Relaxed structures: Sb3Se4

In Sb3Se4, one Se atom in 16 (3-fold site) was replaced by P, S or Br. All runs used one cell of 28 atoms, in which the atoms and the lattice relaxed.

Sb3Se4 (R-3m), relaxed in r2SCAN+D3(BJ) (our DFT code):
{"group": "R-3m", "cell": {"a": 4.191, "c": 37.415}, "sites": [["Sb", "3a", 0, 0, 0], ["Sb", "6c", 0, 0, 0.4268], ["Se", "6c", 0, 0, 0.1303], ["Se", "6c", 0, 0, 0.2904]]}

Sb3Se4 (R-3m), relaxed in rVV10 (our DFT code):
{"group": "R-3m", "cell": {"a": 4.281, "c": 37.744}, "sites": [["Sb", "3a", 0, 0, 0], ["Sb", "6c", 0, 0, 0.4291], ["Se", "6c", 0, 0, 0.133], ["Se", "6c", 0, 0, 0.2898]]}

Sb3Se4 (R-3m), relaxed in BEEF-vdW (VASP):
{"group": "R-3m", "cell": {"a": 4.251, "c": 40.368}, "sites": [["Sb", "3a", 0, 0, 0], ["Sb", "6c", 0, 0, 0.4238], ["Se", "6c", 0, 0, 0.1248], ["Se", "6c", 0, 0, 0.2926]]}

Sb3Se4 (R-3m), relaxed in HSE06+D3(BJ) (our DFT code):
{"group": "R-3m", "cell": {"a": 4.159, "c": 35.604}, "sites": [["Sb", "3a", 0, 0, 0], ["Sb", "6c", 0, 0, 0.4279], ["Se", "6c", 0, 0, 0.1332], ["Se", "6c", 0, 0, 0.2895]]}

P substituting for Se (3-fold site) in Sb3Se4 (R-3m), 1 in 16, relaxed in r2SCAN+D3(BJ) (our DFT code):
{"group": "R3m", "cell": {"a": 8.244, "c": 38.62}, "sites": [["P", "3a", 0, 0, 0.1312], ["Sb", "3a", 0, 0, 0.4286], ["Sb", "3a", 0, 0, 0.5718], ["Sb", "3a", 0, 0, 0.9994], ["Sb", "9b", 0.1672, 0.3344, 0.9066], ["Sb", "9b", 0.1682, 0.3363, 0.3334], ["Sb", "9b", 0.1775, 0.355, 0.7632], ["Se", "3a", 0, 0, 0.2888], ["Se", "3a", 0, 0, 0.706], ["Se", "3a", 0, 0, 0.8694], ["Se", "9b", 0.0015, 0.5007, 0.8691], ["Se", "9b", 0.0035, 0.5017, 0.7087], ["Se", "9b", 0.0079, 0.5039, 0.1313], ["Se", "9b", 0.1667, 0.3334, 0.6226]]}

P substituting for Se (3-fold site) in Sb3Se4 (R-3m), 1 in 16, relaxed in rVV10 (our DFT code):
{"group": "R3m", "cell": {"a": 8.429, "c": 38.744}, "sites": [["P", "3a", 0, 0, 0.1337], ["Sb", "3a", 0, 0, 0.4307], ["Sb", "3a", 0, 0, 0.5695], ["Sb", "3a", 0, 0, 0.9991], ["Sb", "9b", 0.1671, 0.3341, 0.9046], ["Sb", "9b", 0.1681, 0.3362, 0.3337], ["Sb", "9b", 0.1769, 0.3539, 0.7652], ["Se", "3a", 0, 0, 0.2883], ["Se", "3a", 0, 0, 0.7072], ["Se", "3a", 0, 0, 0.8668], ["Se", "9b", 0.0016, 0.5008, 0.8662], ["Se", "9b", 0.0023, 0.5012, 0.7093], ["Se", "9b", 0.0059, 0.5029, 0.1341], ["Se", "9b", 0.1669, 0.3337, 0.6218]]}

P substituting for Se (3-fold site) in Sb3Se4 (R-3m), 1 in 16, relaxed in BEEF-vdW (VASP):
{"group": "R3m", "cell": {"a": 8.37, "c": 41.353}, "sites": [["P", "3a", 0, 0, 0.8735], ["Sb", "3a", 0, 0, 0.0002], ["Sb", "3a", 0, 0, 0.4245], ["Sb", "3a", 0, 0, 0.5737], ["Sb", "9b", 0.0013, 0.5006, 0.4238], ["Sb", "9b", 0.0033, 0.5017, 0.0003], ["Sb", "9b", 0.0241, 0.5121, 0.5731], ["Se", "3a", 0, 0, 0.1255], ["Se", "3a", 0, 0, 0.2963], ["Se", "3a", 0, 0, 0.7098], ["Se", "9b", 0.1671, 0.3343, 0.0422], ["Se", "9b", 0.1674, 0.3348, 0.4591], ["Se", "9b", 0.1688, 0.3375, 0.627], ["Se", "9b", 0.1708, 0.3415, 0.2067]]}

P substituting for Se (3-fold site) in Sb3Se4 (R-3m), 1 in 16, relaxed in HSE06+D3(BJ) (our DFT code):
{"group": "R3m", "cell": {"a": 8.154, "c": 37.045}, "sites": [["P", "3a", 0, 0, 0.866], ["Sb", "3a", 0, 0, 0.0007], ["Sb", "3a", 0, 0, 0.4297], ["Sb", "3a", 0, 0, 0.5706], ["Sb", "9b", 0.0013, 0.5006, 0.4282], ["Sb", "9b", 0.0033, 0.5016, 0.9997], ["Sb", "9b", 0.0194, 0.5097, 0.5691], ["Se", "3a", 0, 0, 0.1333], ["Se", "3a", 0, 0, 0.292], ["Se", "3a", 0, 0, 0.7117], ["Se", "9b", 0.1668, 0.3337, 0.0449], ["Se", "9b", 0.1677, 0.3353, 0.4673], ["Se", "9b", 0.1681, 0.3361, 0.6234], ["Se", "9b", 0.1697, 0.3393, 0.1995]]}

P substituting for Se (3-fold site) in Sb3Se4 (R-3m), 1 in 16, relaxed in LDA (CP2K):
{"group": "R3m", "cell": {"a": 8.226, "c": 36.586}, "sites": [["P", "3a", 0, 0, 0.8637], ["Sb", "3a", 0, 0, 0.0007], ["Sb", "3a", 0, 0, 0.431], ["Sb", "3a", 0, 0, 0.5698], ["Sb", "9b", 0.0014, 0.5007, 0.4294], ["Sb", "9b", 0.0033, 0.5016, 0.9996], ["Sb", "9b", 0.0175, 0.5087, 0.5679], ["Se", "3a", 0, 0, 0.1357], ["Se", "3a", 0, 0, 0.291], ["Se", "3a", 0, 0, 0.7123], ["Se", "9b", 0.0001, 0.5, 0.7124], ["Se", "9b", 0.1675, 0.3351, 0.6224], ["Se", "9b", 0.1679, 0.3357, 0.4701], ["Se", "9b", 0.1689, 0.3377, 0.1969]]}

S substituting for Se (3-fold site) in Sb3Se4 (R-3m), 1 in 16, relaxed in r2SCAN+D3(BJ) (our DFT code):
{"group": "R3m", "cell": {"a": 8.355, "c": 37.531}, "sites": [["S", "3a", 0, 0, 0.1258], ["Sb", "3a", 0, 0, 0.4274], ["Sb", "3a", 0, 0, 0.572], ["Sb", "3a", 0, 0, 0.9996], ["Sb", "9b", 0.1672, 0.3344, 0.9066], ["Sb", "9b", 0.1673, 0.3345, 0.3338], ["Sb", "9b", 0.1695, 0.339, 0.7609], ["Se", "3a", 0, 0, 0.2906], ["Se", "3a", 0, 0, 0.7103], ["Se", "3a", 0, 0, 0.8696], ["Se", "9b", 0.0018, 0.5009, 0.7097], ["Se", "9b", 0.002, 0.501, 0.1307], ["Se", "9b", 0.0021, 0.5011, 0.2904], ["Se", "9b", 0.0034, 0.5017, 0.8694]]}

S substituting for Se (3-fold site) in Sb3Se4 (R-3m), 1 in 16, relaxed in rVV10 (our DFT code):
{"group": "R3m", "cell": {"a": 8.534, "c": 37.821}, "sites": [["S", "3a", 0, 0, 0.8716], ["Sb", "3a", 0, 0, 0.0003], ["Sb", "3a", 0, 0, 0.43], ["Sb", "3a", 0, 0, 0.5705], ["Sb", "9b", 0.0009, 0.5004, 0.429], ["Sb", "9b", 0.001, 0.5005, 0.9995], ["Sb", "9b", 0.0058, 0.5029, 0.5702], ["Se", "3a", 0, 0, 0.1331], ["Se", "3a", 0, 0, 0.289], ["Se", "3a", 0, 0, 0.7101], ["Se", "9b", 0.1671, 0.3343, 0.623], ["Se", "9b", 0.1673, 0.3347, 0.1999], ["Se", "9b", 0.1674, 0.3347, 0.0436], ["Se", "9b", 0.1679, 0.3357, 0.4666]]}

S substituting for Se (3-fold site) in Sb3Se4 (R-3m), 1 in 16, relaxed in BEEF-vdW (VASP):
{"group": "R3m", "cell": {"a": 8.48, "c": 40.26}, "sites": [["S", "3a", 0, 0, 0.8791], ["Sb", "3a", 0, 0, 0.0001], ["Sb", "3a", 0, 0, 0.4247], ["Sb", "3a", 0, 0, 0.5753], ["Sb", "9b", 0.0006, 0.5003, 0.424], ["Sb", "9b", 0.0009, 0.5005, 0.9996], ["Sb", "9b", 0.0057, 0.5028, 0.5752], ["Se", "3a", 0, 0, 0.1252], ["Se", "3a", 0, 0, 0.292], ["Se", "3a", 0, 0, 0.7075], ["Se", "9b", 0.167, 0.334, 0.0409], ["Se", "9b", 0.1672, 0.3343, 0.4588], ["Se", "9b", 0.1672, 0.3344, 0.6257], ["Se", "9b", 0.1674, 0.3349, 0.2077]]}

S substituting for Se (3-fold site) in Sb3Se4 (R-3m), 1 in 16, relaxed in HSE06+D3(BJ) (our DFT code):
{"group": "R3m", "cell": {"a": 8.292, "c": 35.683}, "sites": [["S", "3a", 0, 0, 0.8714], ["Sb", "3a", 0, 0, 0.0004], ["Sb", "3a", 0, 0, 0.4289], ["Sb", "3a", 0, 0, 0.5717], ["Sb", "9b", 0.0012, 0.5006, 0.4279], ["Sb", "9b", 0.0014, 0.5007, 0.9995], ["Sb", "9b", 0.0055, 0.5028, 0.5714], ["Se", "3a", 0, 0, 0.1333], ["Se", "3a", 0, 0, 0.2885], ["Se", "3a", 0, 0, 0.7102], ["Se", "9b", 0.1675, 0.335, 0.1997], ["Se", "9b", 0.1676, 0.3352, 0.6227], ["Se", "9b", 0.1681, 0.3361, 0.0438], ["Se", "9b", 0.1685, 0.3369, 0.4669]]}

S substituting for Se (3-fold site) in Sb3Se4 (R-3m), 1 in 16, relaxed in LDA (CP2K):
{"group": "R3m", "cell": {"a": 8.327, "c": 35.7}, "sites": [["S", "3a", 0, 0, 0.1314], ["Sb", "3a", 0, 0, 0.4298], ["Sb", "3a", 0, 0, 0.5701], ["Sb", "3a", 0, 0, 0], ["Sb", "9b", 0.1671, 0.3343, 0.904], ["Sb", "9b", 0.1672, 0.3344, 0.3337], ["Sb", "9b", 0.1693, 0.3385, 0.7632], ["Se", "3a", 0, 0, 0.2888], ["Se", "3a", 0, 0, 0.7122], ["Se", "3a", 0, 0, 0.8642], ["Se", "9b", 0.0007, 0.5003, 0.7115], ["Se", "9b", 0.0009, 0.5004, 0.1361], ["Se", "9b", 0.0011, 0.5005, 0.2887], ["Se", "9b", 0.0017, 0.5008, 0.864]]}

Br substituting for Se (3-fold site) in Sb3Se4 (R-3m), 1 in 16, relaxed in r2SCAN+D3(BJ) (our DFT code):
{"group": "R3m", "cell": {"a": 8.472, "c": 37.119}, "sites": [["Br", "3a", 0, 0, 0.136], ["Sb", "3a", 0, 0, 0.0003], ["Sb", "3a", 0, 0, 0.4258], ["Sb", "3a", 0, 0, 0.5752], ["Sb", "9b", 0.003, 0.5015, 0.5734], ["Sb", "9b", 0.0079, 0.504, 0.999], ["Sb", "9b", 0.0191, 0.5096, 0.4242], ["Se", "3a", 0, 0, 0.2901], ["Se", "3a", 0, 0, 0.7132], ["Se", "3a", 0, 0, 0.8702], ["Se", "9b", 0.1706, 0.3412, 0.6244], ["Se", "9b", 0.171, 0.3419, 0.2046], ["Se", "9b", 0.1725, 0.345, 0.462], ["Se", "9b", 0.1728, 0.3456, 0.042]]}

Br substituting for Se (3-fold site) in Sb3Se4 (R-3m), 1 in 16, relaxed in rVV10 (our DFT code):
{"group": "R3m", "cell": {"a": 8.63, "c": 37.571}, "sites": [["Br", "3a", 0, 0, 0.1373], ["Sb", "3a", 0, 0, 0.0005], ["Sb", "3a", 0, 0, 0.4286], ["Sb", "3a", 0, 0, 0.5726], ["Sb", "9b", 0.0018, 0.5009, 0.5709], ["Sb", "9b", 0.0063, 0.5031, 0.9989], ["Sb", "9b", 0.0175, 0.5087, 0.4265], ["Se", "3a", 0, 0, 0.2901], ["Se", "3a", 0, 0, 0.7149], ["Se", "3a", 0, 0, 0.8674], ["Se", "9b", 0.1687, 0.3374, 0.6237], ["Se", "9b", 0.1697, 0.3393, 0.043], ["Se", "9b", 0.17, 0.34, 0.465], ["Se", "9b", 0.1701, 0.3402, 0.2015]]}

Br substituting for Se (3-fold site) in Sb3Se4 (R-3m), 1 in 16, relaxed in BEEF-vdW (VASP):
{"group": "R3m", "cell": {"a": 8.587, "c": 39.993}, "sites": [["Br", "3a", 0, 0, 0.868], ["Sb", "3a", 0, 0, 0.0002], ["Sb", "3a", 0, 0, 0.4222], ["Sb", "3a", 0, 0, 0.5782], ["Sb", "9b", 0.1678, 0.3356, 0.7576], ["Sb", "9b", 0.1705, 0.3409, 0.3344], ["Sb", "9b", 0.1764, 0.3528, 0.9114], ["Se", "3a", 0, 0, 0.1248], ["Se", "3a", 0, 0, 0.2868], ["Se", "3a", 0, 0, 0.707], ["Se", "9b", 0.0046, 0.5023, 0.7071], ["Se", "9b", 0.0054, 0.5027, 0.124], ["Se", "9b", 0.0082, 0.5041, 0.8764], ["Se", "9b", 0.0096, 0.5048, 0.2934]]}

Br substituting for Se (3-fold site) in Sb3Se4 (R-3m), 1 in 16, relaxed in HSE06+D3(BJ) (our DFT code):
{"group": "R3m", "cell": {"a": 8.407, "c": 35.393}, "sites": [["Br", "3a", 0, 0, 0.8638], ["Sb", "3a", 0, 0, 0.4257], ["Sb", "3a", 0, 0, 0.5725], ["Sb", "3a", 0, 0, 0.999], ["Sb", "9b", 0.1683, 0.3367, 0.7607], ["Sb", "9b", 0.1705, 0.3411, 0.3344], ["Sb", "9b", 0.1762, 0.3524, 0.9085], ["Se", "3a", 0, 0, 0.1323], ["Se", "3a", 0, 0, 0.2873], ["Se", "3a", 0, 0, 0.7108], ["Se", "9b", 0.0083, 0.5042, 0.7094], ["Se", "9b", 0.0091, 0.5045, 0.1311], ["Se", "9b", 0.0117, 0.5058, 0.8685], ["Se", "9b", 0.012, 0.506, 0.2902]]}

Br substituting for Se (3-fold site) in Sb3Se4 (R-3m), 1 in 16, relaxed in LDA (CP2K):
{"group": "R3m", "cell": {"a": 8.424, "c": 35.604}, "sites": [["Br", "3a", 0, 0, 0.8618], ["Sb", "3a", 0, 0, 0.4273], ["Sb", "3a", 0, 0, 0.5713], ["Sb", "3a", 0, 0, 0.9994], ["Sb", "9b", 0.1677, 0.3354, 0.762], ["Sb", "9b", 0.1697, 0.3394, 0.3342], ["Sb", "9b", 0.1753, 0.3507, 0.9071], ["Se", "3a", 0, 0, 0.1348], ["Se", "3a", 0, 0, 0.2862], ["Se", "3a", 0, 0, 0.7113], ["Se", "9b", 0.0038, 0.5019, 0.7103], ["Se", "9b", 0.0061, 0.5031, 0.2893], ["Se", "9b", 0.0067, 0.5033, 0.1335], ["Se", "9b", 0.0078, 0.5039, 0.8662]]}
